Relaxed structures from a DFT study of SiHF3 adsorbed on Ni/Si-terminated NiSi(010) (axes b < a < c)

They can include metastable forms and reference structures, such as a clean host or a free molecule. Learned potentials proposed many of the starting structures, and made any amorphous part.

A slab (F3HNi40Si41), relaxed in rev-vdW-DF2 with the first 32 atoms held:
85
Lattice="11.2008 0 0 -5.6004 10.3126 0 0 0 25" pbc="T T F"
Ni 1.742 0.04 6
Ni 7.342 0.04 6
Si -0.473 0.931 6
Si 5.128 0.931 6
Ni 1.058 2.618 6
Ni 6.659 2.618 6
Si 3.273 3.509 6
Si 8.873 3.509 6
Ni 1.742 5.196 6
Ni 7.343 5.196 6
Si -0.473 6.087 6
Si 5.128 6.087 6
Ni 1.058 7.774 6
Ni 6.659 7.774 6
Si -2.328 8.666 6
Si 3.273 8.666 6
Si 2.328 1.647 7.682
Si 7.928 1.647 7.682
Ni -1.058 2.538 7.682
Ni 4.542 2.538 7.682
Si 0.473 4.225 7.682
Si 6.073 4.225 7.682
Ni -1.742 5.117 7.682
Ni 3.858 5.117 7.682
Si -3.273 6.803 7.682
Si 2.328 6.803 7.682
Ni -1.058 7.695 7.682
Ni 4.542 7.695 7.682
Si 0.473 9.382 7.682
Si 6.073 9.382 7.682
Ni -1.742 10.273 7.682
Ni 3.858 10.273 7.682
Si 5.151 0.932 9.334
Si -0.461 0.951 9.349
Si 3.266 3.535 9.345
Si 8.865 3.508 9.347
Ni 1.75 5.209 9.346
Ni 7.34 5.204 9.347
Si -0.444 6.09 9.343
Si -2.35 8.676 9.333
Ni 7.354 0.047 9.356
Ni 1.741 0.053 9.356
Ni 1.061 2.646 9.371
Ni 6.664 2.63 9.35
Si 5.119 6.091 9.366
Ni 1.068 7.784 9.374
Ni 6.648 7.785 9.357
Si 3.27 8.662 9.359
Si 2.338 1.636 11.026
Si 7.93 1.65 11.045
Ni 4.542 2.542 10.973
Ni -1.07 2.557 11.045
Si 6.083 4.223 11.037
Ni -1.732 5.12 10.986
Si -3.265 6.799 11.026
Ni -1.074 7.713 10.985
Ni 4.519 7.693 11.05
Si 0.463 9.388 11.037
Si 6.062 9.371 11.042
Ni -1.718 10.286 11.011
Ni 3.873 10.291 11.014
Si 0.485 4.249 11.076
Ni 3.868 5.111 11.082
Si 2.315 6.745 11.081
Ni 1.75 0.075 12.572
Ni 7.317 0.088 12.583
Ni 1.087 2.648 12.587
Ni 6.647 2.659 12.587
Si 3.228 3.429 12.64
Ni 7.368 5.235 12.583
Si -0.475 6.095 12.625
Ni 1.032 7.8 12.564
Ni 6.691 7.816 12.581
Si 3.167 8.68 12.631
Si -0.385 0.91 12.65
Si 5.176 0.926 12.675
Si 8.787 3.484 12.672
Si 5.251 6.083 12.663
Si -2.384 8.654 12.657
Ni 1.695 5.182 12.836
H 2.348 5.885 14.042
Si 1.39 4.731 15.012
F 0.322 3.521 15.142
F 2.652 4.203 15.845
F 0.723 5.895 15.885

A slab (F3HNi40Si41), relaxed in rev-vdW-DF2 with the first 32 atoms held:
85
Lattice="11.2008 0 0 -5.6004 10.3126 0 0 0 25" pbc="T T F"
Ni 1.742 0.04 6
Ni 7.342 0.04 6
Si -0.473 0.931 6
Si 5.128 0.931 6
Ni 1.058 2.618 6
Ni 6.659 2.618 6
Si 3.273 3.509 6
Si 8.873 3.509 6
Ni 1.742 5.196 6
Ni 7.343 5.196 6
Si -0.473 6.087 6
Si 5.128 6.087 6
Ni 1.058 7.774 6
Ni 6.659 7.774 6
Si -2.328 8.666 6
Si 3.273 8.666 6
Si 2.328 1.647 7.682
Si 7.928 1.647 7.682
Ni -1.058 2.538 7.682
Ni 4.542 2.538 7.682
Si 0.473 4.225 7.682
Si 6.073 4.225 7.682
Ni -1.742 5.117 7.682
Ni 3.858 5.117 7.682
Si -3.273 6.803 7.682
Si 2.328 6.803 7.682
Ni -1.058 7.695 7.682
Ni 4.542 7.695 7.682
Si 0.473 9.382 7.682
Si 6.073 9.382 7.682
Ni -1.742 10.273 7.682
Ni 3.858 10.273 7.682
Si -0.461 0.931 9.347
Si 5.137 0.957 9.345
Ni 1.064 2.629 9.349
Ni 6.655 2.634 9.345
Si 8.849 3.512 9.345
Si -0.448 6.099 9.334
Si -2.345 8.666 9.338
Si 3.263 8.686 9.347
Ni 1.741 0.047 9.351
Ni 7.343 0.063 9.371
Si 3.283 3.512 9.365
Ni 1.756 5.203 9.358
Ni 7.338 5.203 9.371
Si 5.138 6.084 9.354
Ni 1.061 7.792 9.355
Ni 6.652 7.786 9.356
Si 2.32 1.644 11.041
Ni -1.067 2.542 10.987
Si 0.464 4.223 11.026
Ni -1.725 5.141 10.986
Ni 3.884 5.12 11.044
Si -3.268 6.808 11.041
Si 2.34 6.795 11.041
Ni -1.082 7.703 11.017
Ni 4.53 7.71 11.007
Si 0.461 9.369 11.025
Si 6.07 9.383 11.043
Ni -1.739 10.279 10.98
Ni 3.872 10.296 11.047
Si 7.916 1.676 11.076
Ni 4.537 2.532 11.078
Si 6.088 4.171 11.077
Ni 1.752 0.075 12.588
Ni 7.316 0.07 12.58
Si 5.179 0.858 12.636
Ni 1.034 2.661 12.583
Si 8.876 3.521 12.629
Ni 1.712 5.238 12.579
Ni 7.362 5.221 12.569
Si 5.222 6.103 12.637
Ni 1.052 7.812 12.573
Ni 6.676 7.823 12.586
Si 3.187 8.642 12.648
Si -0.386 0.911 12.667
Si 3.151 3.505 12.662
Si -0.415 6.076 12.66
Si -2.382 8.651 12.683
Ni 6.704 2.611 12.837
H 6.053 3.307 14.046
Si 7.012 2.145 15.008
F 8.074 0.929 15.127
F 5.75 1.623 15.845
F 7.692 3.301 15.882

A slab (F3HNi40Si41), relaxed in rev-vdW-DF2 with the first 32 atoms held:
85
Lattice="11.2008 0 0 -5.6004 10.3126 0 0 0 25" pbc="T T F"
Ni 1.742 0.04 6
Ni 7.342 0.04 6
Si -0.473 0.931 6
Si 5.128 0.931 6
Ni 1.058 2.618 6
Ni 6.659 2.618 6
Si 3.273 3.509 6
Si 8.873 3.509 6
Ni 1.742 5.196 6
Ni 7.343 5.196 6
Si -0.473 6.087 6
Si 5.128 6.087 6
Ni 1.058 7.774 6
Ni 6.659 7.774 6
Si -2.328 8.666 6
Si 3.273 8.666 6
Si 2.328 1.647 7.682
Si 7.928 1.647 7.682
Ni -1.058 2.538 7.682
Ni 4.542 2.538 7.682
Si 0.473 4.225 7.682
Si 6.073 4.225 7.682
Ni -1.742 5.117 7.682
Ni 3.858 5.117 7.682
Si -3.273 6.803 7.682
Si 2.328 6.803 7.682
Ni -1.058 7.695 7.682
Ni 4.542 7.695 7.682
Si 0.473 9.382 7.682
Si 6.073 9.382 7.682
Ni -1.742 10.273 7.682
Ni 3.858 10.273 7.682
Ni 7.338 0.053 9.345
Si -0.44 0.921 9.32
Si 5.138 0.949 9.335
Ni 1.058 2.629 9.337
Si 3.254 3.515 9.342
Si 8.861 3.533 9.337
Ni 7.357 5.213 9.342
Si 5.159 6.091 9.339
Si 3.257 8.684 9.329
Ni 1.758 0.04 9.355
Ni 6.656 2.642 9.36
Ni 1.725 5.211 9.402
Si -0.498 6.104 9.374
Ni 1.044 7.783 9.377
Ni 6.678 7.781 9.382
Si -2.322 8.648 9.376
Ni -1.065 2.522 10.947
Si 7.921 1.629 11.015
Si 2.319 1.655 11.036
Ni 4.52 2.545 11.02
Si 0.444 4.193 11.039
Si 6.077 4.235 11.034
Ni 3.886 5.115 11.008
Si 2.397 6.842 11.015
Ni 4.563 7.73 10.971
Si 0.441 9.388 11.029
Ni -1.735 10.307 10.999
Ni 3.891 10.292 10.997
Ni -1.743 5.098 11.095
Si -3.304 6.723 11.117
Ni -1.104 7.691 11.12
Si 6.085 9.4 11.051
Ni 1.769 5.249 12.493
Ni 1.13 7.849 12.544
Ni 1.705 0.121 12.605
Ni 7.343 0.072 12.554
Ni 6.643 2.642 12.625
Ni 1.035 2.656 12.588
Si 8.813 3.372 12.617
Si 3.171 3.486 12.649
Si -0.314 6.12 12.632
Si 5.132 6.129 12.63
Ni 6.645 7.801 12.6
Si -2.433 8.748 12.64
Si -0.454 0.929 12.695
Si 5.192 0.891 12.681
Si 3.265 8.682 12.677
Ni 7.261 5.124 12.844
H 6.42 3.979 13.613
F -1.12 6.006 14.303
Si -2.881 5.707 14.694
F -3.094 7.056 15.54
F 8.599 4.611 15.833

A slab (F3HNi40Si41), relaxed in rev-vdW-DF2 with the first 32 atoms held:
85
Lattice="11.2008 0 0 -5.6004 10.3126 0 0 0 25" pbc="T T F"
Ni 1.742 0.04 6
Ni 7.342 0.04 6
Si -0.473 0.931 6
Si 5.128 0.931 6
Ni 1.058 2.618 6
Ni 6.659 2.618 6
Si 3.273 3.509 6
Si 8.873 3.509 6
Ni 1.742 5.196 6
Ni 7.343 5.196 6
Si -0.473 6.087 6
Si 5.128 6.087 6
Ni 1.058 7.774 6
Ni 6.659 7.774 6
Si -2.328 8.666 6
Si 3.273 8.666 6
Si 2.328 1.647 7.682
Si 7.928 1.647 7.682
Ni -1.058 2.538 7.682
Ni 4.542 2.538 7.682
Si 0.473 4.225 7.682
Si 6.073 4.225 7.682
Ni -1.742 5.117 7.682
Ni 3.858 5.117 7.682
Si -3.273 6.803 7.682
Si 2.328 6.803 7.682
Ni -1.058 7.695 7.682
Ni 4.542 7.695 7.682
Si 0.473 9.382 7.682
Si 6.073 9.382 7.682
Ni -1.742 10.273 7.682
Ni 3.858 10.273 7.682
Si 5.14 0.939 9.348
Si 3.263 3.517 9.349
Si 5.14 6.095 9.348
Ni 1.746 0.049 9.356
Ni 7.346 0.049 9.359
Si -0.462 0.94 9.351
Ni 1.057 2.631 9.357
Ni 6.659 2.632 9.357
Si 8.868 3.516 9.352
Ni 1.745 5.206 9.357
Ni 7.348 5.205 9.356
Si -0.463 6.097 9.351
Ni 1.058 7.787 9.358
Ni 6.659 7.787 9.357
Si -2.334 8.671 9.352
Si 3.265 8.675 9.351
Si 2.335 1.644 11.042
Si 7.936 1.645 11.043
Ni -1.075 2.546 11.03
Ni 4.525 2.547 11.019
Si 0.467 4.219 11.041
Si 6.065 4.223 11.039
Ni -1.724 5.126 11.026
Ni 3.877 5.127 11.023
Si -3.268 6.798 11.045
Si 2.336 6.799 11.043
Ni -1.077 7.701 11.033
Ni 4.527 7.702 11.019
Si 0.463 9.375 11.043
Si 6.068 9.377 11.04
Ni -1.726 10.282 11.02
Ni 3.878 10.285 11.028
Ni 1.74 0.074 12.583
Ni 7.338 0.073 12.578
Ni 1.065 2.654 12.585
Ni 6.658 2.655 12.579
Ni 1.742 5.228 12.581
Ni 7.335 5.229 12.584
Ni 1.066 7.809 12.584
Ni 6.658 7.81 12.584
Si -0.39 0.917 12.664
Si 5.201 0.921 12.655
Si 3.198 3.489 12.669
Si 8.79 3.493 12.67
Si -0.39 6.069 12.661
Si 5.202 6.073 12.665
Si -2.412 8.648 12.669
Si 3.198 8.647 12.663
F 0.213 8.601 15.639
F 7.637 0.098 15.834
H 5.211 0.663 16.224
Si 0.629 9.935 16.395
F 0.814 9.583 17.93

A slab (F3HNi40Si41), relaxed in rev-vdW-DF2 with the first 32 atoms held:
85
Lattice="11.2008 0 0 -5.6004 10.3126 0 0 0 25" pbc="T T F"
Ni 1.742 0.04 6
Ni 7.342 0.04 6
Si -0.473 0.931 6
Si 5.128 0.931 6
Ni 1.058 2.618 6
Ni 6.659 2.618 6
Si 3.273 3.509 6
Si 8.873 3.509 6
Ni 1.742 5.196 6
Ni 7.343 5.196 6
Si -0.473 6.087 6
Si 5.128 6.087 6
Ni 1.058 7.774 6
Ni 6.659 7.774 6
Si -2.328 8.666 6
Si 3.273 8.666 6
Si 2.328 1.647 7.682
Si 7.928 1.647 7.682
Ni -1.058 2.538 7.682
Ni 4.542 2.538 7.682
Si 0.473 4.225 7.682
Si 6.073 4.225 7.682
Ni -1.742 5.117 7.682
Ni 3.858 5.117 7.682
Si -3.273 6.803 7.682
Si 2.328 6.803 7.682
Ni -1.058 7.695 7.682
Ni 4.542 7.695 7.682
Si 0.473 9.382 7.682
Si 6.073 9.382 7.682
Ni -1.742 10.273 7.682
Ni 3.858 10.273 7.682
Ni 7.357 0.057 9.342
Si 5.159 0.934 9.339
Si 3.257 3.528 9.328
Ni 1.738 5.21 9.345
Si -0.463 6.106 9.335
Si 5.161 6.078 9.319
Ni 6.658 7.786 9.336
Si -2.347 8.672 9.342
Si 3.26 8.689 9.336
Ni 1.725 0.055 9.401
Si -0.499 0.948 9.374
Ni 1.044 2.627 9.377
Ni 6.678 2.625 9.382
Si 8.878 3.493 9.375
Ni 7.359 5.197 9.355
Ni 1.056 7.799 9.36
Ni 4.536 7.678 10.946
Si 2.397 1.686 11.015
Ni 4.562 2.573 10.971
Si 0.441 4.232 11.029
Ni 3.891 5.136 10.997
Ni -1.736 5.152 11
Si -3.283 6.812 11.036
Si 2.321 6.786 11.014
Ni -1.081 7.702 11.02
Si 0.476 9.391 11.034
Si 6.044 9.35 11.039
Ni -1.715 10.272 11.008
Si 7.897 1.567 11.116
Ni -1.104 2.536 11.12
Si 6.084 4.244 11.05
Ni 3.857 10.255 11.095
Ni 1.767 0.094 12.495
Ni 1.13 2.694 12.544
Si -0.315 0.966 12.633
Si 5.132 0.973 12.63
Ni 6.644 2.646 12.6
Si 8.766 3.592 12.64
Ni 1.743 5.228 12.554
Ni 7.303 5.278 12.604
Ni 1.043 7.798 12.624
Ni 6.634 7.813 12.589
Si 3.214 8.528 12.616
Si -2.43 8.644 12.649
Si 3.265 3.526 12.677
Si -0.408 6.048 12.68
Si 5.145 6.086 12.695
Ni 1.66 10.28 12.843
H 0.822 9.135 13.613
F 10.076 0.861 14.304
Si 8.318 0.553 14.694
F 8.096 1.897 15.544
F 3.002 9.767 15.829
